Relaxed surfaces of Mn3O4 (I41/amd)

Miller indices refer to the conventional cell with roughly a = 5.8 Å, c = 9.5 Å. A slab's termination, or an adsorbate's site, needn't be the most stable one. Unless it was free, the lattice is the bulk crystal's, which may come from another functional.

A (001) slab (24 Mn and 32 O atoms), relaxed in r2SCAN+U with the first 26 atoms held:
56
Lattice="8.1384 0 0 0 8.2097 0 0 0 23.7602" pbc="T T F"
O 4.179 0.103 9.368
O 5.994 1.923 9.372
Mn 2.038 4.089 9.439
O 0.11 4.208 9.368
O 1.925 6.028 9.372
Mn 6.107 8.194 9.439
Mn 4.073 2.036 9.452
O 2.145 2.156 9.523
O 3.959 3.975 9.519
Mn 0.004 6.141 9.452
O 6.214 6.261 9.523
O 8.029 8.08 9.519
Mn 7.113 3.079 10.631
Mn 3.044 7.184 10.631
O 3.959 2.182 11.742
O 2.145 4.001 11.738
O 8.029 6.287 11.742
O 6.214 8.106 11.738
Mn 0.004 0.016 11.809
Mn 2.038 2.068 11.823
Mn 4.073 4.121 11.809
Mn 6.107 6.173 11.823
O 1.925 0.13 11.89
O 0.11 1.949 11.893
O 5.994 4.235 11.89
O 4.179 6.054 11.893
Mn 6.399 6.461 6.566
O 6.298 4.181 6.962
O 0.165 6.067 7.045
O 4.157 6.36 6.963
Mn 4.1 0.098 7.137
O 6.033 0.168 7.054
Mn 6.133 2.163 7.142
O 8.012 2.26 7.057
Mn 0.104 4.13 7.124
Mn 2.144 6.189 7.139
O 2.231 8.07 7.064
O 4.275 1.973 7.225
O 1.973 4.32 7.221
Mn 1.022 1.036 8.17
Mn 4.998 5.041 8.292
Mn 0.927 5.222 12.97
Mn 5.093 1.014 13.091
O 0.203 0.079 14.038
O 6.042 5.945 14.043
Mn 0.03 1.953 14.126
Mn 6.215 4.073 14.124
Mn 4.174 6.133 14.139
Mn 2.064 8.097 14.122
O 1.961 1.882 14.213
O 6.302 2.191 14.197
O 4.235 4.198 14.221
O 3.945 8.001 14.206
O 0.091 3.9 14.298
O 2.231 6.08 14.298
Mn 2.331 3.8 14.686

A (001) slab (24 Mn and 32 O atoms), relaxed in r2SCAN+U with the first 15 atoms held:
56
Lattice="8.1384 0 0 0 8.2097 0 0 0 23.7602" pbc="T T F"
Mn 6.399 6.461 6.57
O 6.298 4.181 6.966
O 0.165 6.067 7.049
O 4.157 6.36 6.967
Mn 4.1 0.098 7.141
O 6.033 0.168 7.058
Mn 6.133 2.163 7.146
O 8.012 2.26 7.061
Mn 0.104 4.13 7.128
Mn 2.144 6.189 7.143
O 2.231 8.07 7.068
O 4.275 1.973 7.229
O 1.973 4.32 7.225
Mn 1.022 1.036 8.174
Mn 4.998 5.041 8.296
Mn 2.06 4.085 9.347
O 6.255 6.297 9.317
Mn 6.146 0.011 9.441
O 4.223 0.105 9.375
Mn 4.085 2.038 9.447
O 6.022 1.953 9.369
O 0.14 4.239 9.367
O 1.976 6.034 9.375
Mn 0.045 6.177 9.43
O 2.154 2.168 9.549
O 8.06 8.105 9.484
O 3.949 3.975 9.619
Mn 7.178 3.069 10.628
Mn 3.109 7.172 10.639
O 8.023 6.299 11.61
O 6.23 8.105 11.708
Mn 0.024 0.023 11.805
Mn 2.089 2.037 11.834
O 4.004 2.152 11.779
Mn 4.121 4.079 11.849
O 1.963 0.1 11.865
O 0.17 1.951 11.891
O 6.047 4.218 11.858
O 4.211 6.011 11.9
Mn 6.127 6.172 11.87
O 2.205 3.956 12.162
Mn 5.13 0.988 13.108
Mn 0.799 5.351 13.066
O 0.227 0.022 13.995
O 6.113 5.933 14.022
Mn 0.065 1.912 14.137
Mn 6.266 4.041 14.148
Mn 2.104 8.062 14.131
O 1.982 1.803 14.248
O 6.34 2.157 14.207
Mn 4.224 6.112 14.154
O 3.989 7.976 14.216
O 0.107 3.869 14.302
O 4.327 4.188 14.255
O 2.271 6.078 14.293
Mn 2.381 3.76 14.459

A (001) slab with CO added as an adsorbate (1 C, 24 Mn and 33 O atoms), relaxed in r2SCAN+U with the first 15 atoms held:
58
Lattice="8.1384 0 0 0 8.2097 0 0 0 23.7602" pbc="T T F"
Mn 6.399 6.461 6.57
O 6.298 4.181 6.966
O 0.165 6.067 7.049
O 4.157 6.36 6.967
Mn 4.1 0.098 7.141
O 6.033 0.168 7.058
Mn 6.133 2.163 7.146
O 8.012 2.26 7.061
Mn 0.104 4.13 7.128
Mn 2.144 6.189 7.143
O 2.231 8.07 7.068
O 4.275 1.973 7.229
O 1.973 4.32 7.225
Mn 1.022 1.036 8.174
Mn 4.998 5.041 8.296
O 6.253 6.296 9.327
Mn 6.145 0.012 9.442
O 4.223 0.105 9.376
Mn 4.082 2.039 9.441
O 6.02 1.953 9.368
Mn 2.057 4.086 9.366
O 0.136 4.242 9.369
O 1.972 6.038 9.378
Mn 0.043 6.179 9.434
O 2.154 2.163 9.543
O 8.059 8.106 9.49
O 3.951 3.974 9.612
Mn 7.169 3.075 10.626
Mn 3.1 7.183 10.637
O 8.021 6.302 11.628
O 6.227 8.111 11.715
Mn 0.019 0.026 11.815
Mn 2.084 2.049 11.825
O 3.999 2.157 11.779
Mn 4.115 4.084 11.838
O 1.958 0.11 11.876
O 0.162 1.958 11.891
O 6.042 4.225 11.869
O 4.206 6.021 11.897
Mn 6.125 6.18 11.877
O 2.192 3.968 12.028
Mn 0.872 5.278 12.993
Mn 5.121 0.995 13.104
O 0.208 0.059 14.007
O 6.072 5.95 14.031
Mn 0.047 1.945 14.122
Mn 6.236 4.061 14.127
Mn 4.188 6.128 14.132
Mn 2.082 8.09 14.118
O 1.968 1.837 14.237
O 6.319 2.178 14.205
O 4.286 4.198 14.223
O 3.967 7.994 14.216
O 0.071 3.899 14.291
O 2.239 6.115 14.282
Mn 2.388 3.745 14.664
C 1.664 4.607 16.652
O 1.13 5.222 17.427

A (001) slab with CO added as an adsorbate (1 C, 24 Mn and 33 O atoms), relaxed in r2SCAN+U with the first 15 atoms held:
58
Lattice="8.1384 0 0 0 8.2097 0 0 0 23.7602" pbc="T T F"
Mn 6.399 6.461 6.57
O 6.298 4.181 6.966
O 0.165 6.067 7.049
O 4.157 6.36 6.967
Mn 4.1 0.098 7.141
O 6.033 0.168 7.058
Mn 6.133 2.163 7.146
O 8.012 2.26 7.061
Mn 0.104 4.13 7.128
Mn 2.144 6.189 7.143
O 2.231 8.07 7.068
O 4.275 1.973 7.229
O 1.973 4.32 7.225
Mn 1.022 1.036 8.174
Mn 4.998 5.041 8.296
Mn 6.136 0.015 9.445
O 4.218 0.098 9.374
Mn 4.08 2.037 9.425
O 6.023 1.954 9.365
Mn 2.046 4.09 9.391
O 0.126 4.246 9.376
O 1.954 6.046 9.375
O 6.247 6.28 9.41
O 2.15 2.156 9.516
Mn 0.042 6.164 9.489
O 8.059 8.092 9.513
O 3.947 3.974 9.583
Mn 7.153 3.105 10.644
Mn 3.058 7.19 10.645
O 3.997 2.16 11.719
O 6.209 8.133 11.695
Mn 0.006 0.039 11.765
Mn 2.076 2.053 11.76
Mn 4.093 4.102 11.788
Mn 6.106 6.2 11.799
O 8.003 6.337 11.848
O 1.936 0.129 11.886
O 0.13 1.958 11.881
O 2.201 3.957 11.877
O 6.009 4.25 11.872
O 4.191 6.058 11.886
Mn 5.096 1.034 13.039
Mn 2.073 4.089 14.001
Mn 2.095 0.037 14.1
O 0.177 0.096 14.11
O 1.898 1.995 14.122
Mn 8.123 2.052 14.095
Mn 6.097 4.069 14.095
O 4.15 4.283 14.127
O 6.043 5.996 14.102
Mn 4.095 6.205 14.1
Mn 8.136 6.195 14.053
O 6.247 2.205 14.192
O 3.957 8.081 14.206
O 8.073 4.024 14.27
O 2.135 6.259 14.274
C 7.677 6.676 16.435
O 7.154 7.234 17.261

A (001) slab with H2O added as an adsorbate (2 H, 24 Mn and 33 O atoms), relaxed in r2SCAN+U with the first 15 atoms held:
59
Lattice="8.1384 0 0 0 8.2097 0 0 0 23.7602" pbc="T T F"
Mn 6.399 6.461 6.57
O 6.298 4.181 6.966
O 0.165 6.067 7.049
O 4.157 6.36 6.967
Mn 4.1 0.098 7.141
O 6.033 0.168 7.058
Mn 6.133 2.163 7.146
O 8.012 2.26 7.061
Mn 0.104 4.13 7.128
Mn 2.144 6.189 7.143
O 2.231 8.07 7.068
O 4.275 1.973 7.229
O 1.973 4.32 7.225
Mn 1.022 1.036 8.174
Mn 4.998 5.041 8.296
Mn 6.133 0.014 9.442
O 4.215 0.099 9.376
Mn 4.079 2.038 9.429
O 6.022 1.953 9.366
Mn 2.047 4.09 9.388
O 0.126 4.244 9.375
O 1.955 6.044 9.375
O 6.246 6.28 9.403
O 2.148 2.158 9.52
Mn 0.041 6.163 9.485
O 8.056 8.093 9.509
O 3.947 3.975 9.587
Mn 7.153 3.104 10.644
Mn 3.066 7.179 10.652
Mn 0.005 0.041 11.749
O 3.995 2.163 11.723
O 6.208 8.129 11.693
Mn 2.074 2.054 11.765
Mn 4.091 4.107 11.802
Mn 6.099 6.194 11.802
O 8.003 6.333 11.81
O 1.935 0.128 11.879
O 0.128 1.956 11.887
O 2.199 3.955 11.901
O 6.01 4.245 11.875
O 4.195 6.055 11.9
Mn 5.091 1.027 13.029
Mn 2.093 4.064 14.029
Mn 0.025 6.16 13.959
Mn 2.089 0.012 14.091
O 0.176 0.056 14.102
O 1.895 1.967 14.132
Mn 8.124 2.021 14.101
Mn 6.114 4.049 14.099
O 6.094 5.971 14.113
O 6.25 2.181 14.199
O 4.17 4.264 14.151
Mn 4.116 6.182 14.21
O 3.959 8.092 14.23
O 8.086 4.002 14.28
O 2.124 6.241 14.272
H 4.422 7.622 16.156
O 4.437 6.722 16.524
H 5.364 6.551 16.721

A (001) slab with H2O added as an adsorbate (2 H, 24 Mn and 33 O atoms), relaxed in r2SCAN+U with the first 15 atoms held:
59
Lattice="8.1384 0 0 0 8.2097 0 0 0 23.7602" pbc="T T F"
Mn 6.399 6.461 6.57
O 6.298 4.181 6.966
O 0.165 6.067 7.049
O 4.157 6.36 6.967
Mn 4.1 0.098 7.141
O 6.033 0.168 7.058
Mn 6.133 2.163 7.146
O 8.012 2.26 7.061
Mn 0.104 4.13 7.128
Mn 2.144 6.189 7.143
O 2.231 8.07 7.068
O 4.275 1.973 7.229
O 1.973 4.32 7.225
Mn 1.022 1.036 8.174
Mn 4.998 5.041 8.296
Mn 6.135 0.016 9.437
O 4.217 0.1 9.372
Mn 4.08 2.039 9.431
O 6.023 1.955 9.365
Mn 2.048 4.088 9.386
O 0.128 4.243 9.374
O 1.957 6.042 9.374
O 6.246 6.281 9.399
O 2.148 2.159 9.524
Mn 0.043 6.162 9.483
O 8.058 8.092 9.504
O 3.945 3.976 9.591
Mn 7.162 3.098 10.644
Mn 3.064 7.184 10.643
Mn 0.01 0.04 11.747
O 4 2.154 11.726
O 6.213 8.128 11.684
Mn 2.081 2.055 11.783
Mn 4.09 4.095 11.807
Mn 6.106 6.194 11.781
O 8.007 6.33 11.797
O 1.938 0.126 11.873
O 0.134 1.955 11.895
O 2.209 3.946 11.947
O 6.011 4.248 11.856
O 4.194 6.056 11.894
Mn 5.102 1.017 13.036
Mn 0.024 6.156 13.954
O 0.173 0.042 14.085
Mn 8.119 2.013 14.098
Mn 2.087 4.078 14.12
Mn 6.13 4.061 14.081
O 4.202 4.277 14.142
O 6.085 5.991 14.087
Mn 4.126 6.197 14.099
Mn 2.092 8.2 14.09
O 1.899 1.926 14.169
O 6.249 2.188 14.193
O 3.963 8.069 14.21
O 8.081 4.002 14.253
O 2.147 6.242 14.266
H 2.439 2.586 16.002
O 2.489 3.502 16.325
H 3.435 3.692 16.34

A (001) slab with H2O added as an adsorbate (2 H, 24 Mn and 33 O atoms), relaxed in r2SCAN+U with the first 15 atoms held:
59
Lattice="8.1384 0 0 0 8.2097 0 0 0 23.7602" pbc="T T F"
Mn 6.399 6.461 6.57
O 6.298 4.181 6.966
O 0.165 6.067 7.049
O 4.157 6.36 6.967
Mn 4.1 0.098 7.141
O 6.033 0.168 7.058
Mn 6.133 2.163 7.146
O 8.012 2.26 7.061
Mn 0.104 4.13 7.128
Mn 2.144 6.189 7.143
O 2.231 8.07 7.068
O 4.275 1.973 7.229
O 1.973 4.32 7.225
Mn 1.022 1.036 8.174
Mn 4.998 5.041 8.296
Mn 6.136 0.016 9.446
O 4.218 0.099 9.374
Mn 4.08 2.037 9.424
O 6.023 1.954 9.366
Mn 2.045 4.09 9.391
O 0.124 4.247 9.376
O 1.953 6.046 9.374
O 6.246 6.281 9.412
O 2.15 2.156 9.514
Mn 0.041 6.165 9.491
O 8.058 8.092 9.515
O 3.947 3.974 9.582
Mn 7.15 3.109 10.644
Mn 3.057 7.191 10.643
O 3.995 2.16 11.716
O 6.207 8.132 11.7
Mn 0.004 0.035 11.771
Mn 2.073 2.052 11.754
Mn 4.09 4.102 11.785
Mn 6.107 6.201 11.803
O 1.936 0.127 11.887
O 0.128 1.956 11.875
O 2.198 3.957 11.866
O 6.008 4.253 11.877
O 4.189 6.059 11.885
O 7.999 6.338 11.854
Mn 5.089 1.036 13.037
Mn 2.062 4.094 13.99
Mn 2.096 0.044 14.095
O 0.18 0.111 14.118
O 1.9 2.003 14.113
Mn 8.124 2.06 14.083
Mn 6.089 4.062 14.093
O 4.139 4.276 14.118
O 6.02 5.994 14.132
Mn 0.009 6.192 14.089
Mn 4.078 6.199 14.09
O 6.245 2.199 14.194
O 3.959 8.078 14.212
O 8.065 4.024 14.254
O 2.13 6.263 14.267
H 6.663 6.552 15.99
O 7.581 6.577 16.31
H 7.782 7.52 16.351

A (001) slab (24 Mn and 32 O atoms), relaxed in r2SCAN+U with the first 15 atoms held:
56
Lattice="8.1384 0 0 0 8.2097 0 0 0 23.7602" pbc="T T F"
Mn 6.399 6.461 6.57
O 6.298 4.181 6.966
O 0.165 6.067 7.049
O 4.157 6.36 6.967
Mn 4.1 0.098 7.141
O 6.033 0.168 7.058
Mn 6.133 2.163 7.146
O 8.012 2.26 7.061
Mn 0.104 4.13 7.128
Mn 2.144 6.189 7.143
O 2.231 8.07 7.068
O 4.275 1.973 7.229
O 1.973 4.32 7.225
Mn 1.022 1.036 8.174
Mn 4.998 5.041 8.296
Mn 6.136 0.015 9.441
O 4.218 0.098 9.373
Mn 4.081 2.037 9.427
O 6.024 1.954 9.365
Mn 2.048 4.089 9.389
O 0.127 4.244 9.376
O 1.956 6.044 9.375
O 6.246 6.28 9.405
O 2.151 2.157 9.518
Mn 0.043 6.163 9.486
O 8.058 8.092 9.508
O 3.948 3.974 9.586
Mn 7.156 3.102 10.645
Mn 3.064 7.186 10.646
O 4.001 2.156 11.723
O 6.212 8.13 11.693
Mn 0.009 0.043 11.754
Mn 2.08 2.05 11.768
Mn 4.096 4.097 11.795
Mn 6.105 6.196 11.792
O 8.005 6.334 11.814
O 1.937 0.126 11.881
O 0.134 1.958 11.887
O 2.206 3.952 11.896
O 6.013 4.249 11.869
O 4.194 6.055 11.894
Mn 5.101 1.026 13.044
Mn 2.09 4.068 14.026
Mn 0.014 6.176 13.973
Mn 2.097 0.02 14.109
O 0.183 0.064 14.101
O 1.9 1.976 14.133
Mn 8.128 2.031 14.103
Mn 6.112 4.063 14.105
O 4.166 4.277 14.136
O 6.071 5.987 14.103
Mn 4.113 6.196 14.111
O 6.256 2.198 14.191
O 3.961 8.069 14.207
O 8.086 4.018 14.278
O 2.137 6.243 14.283
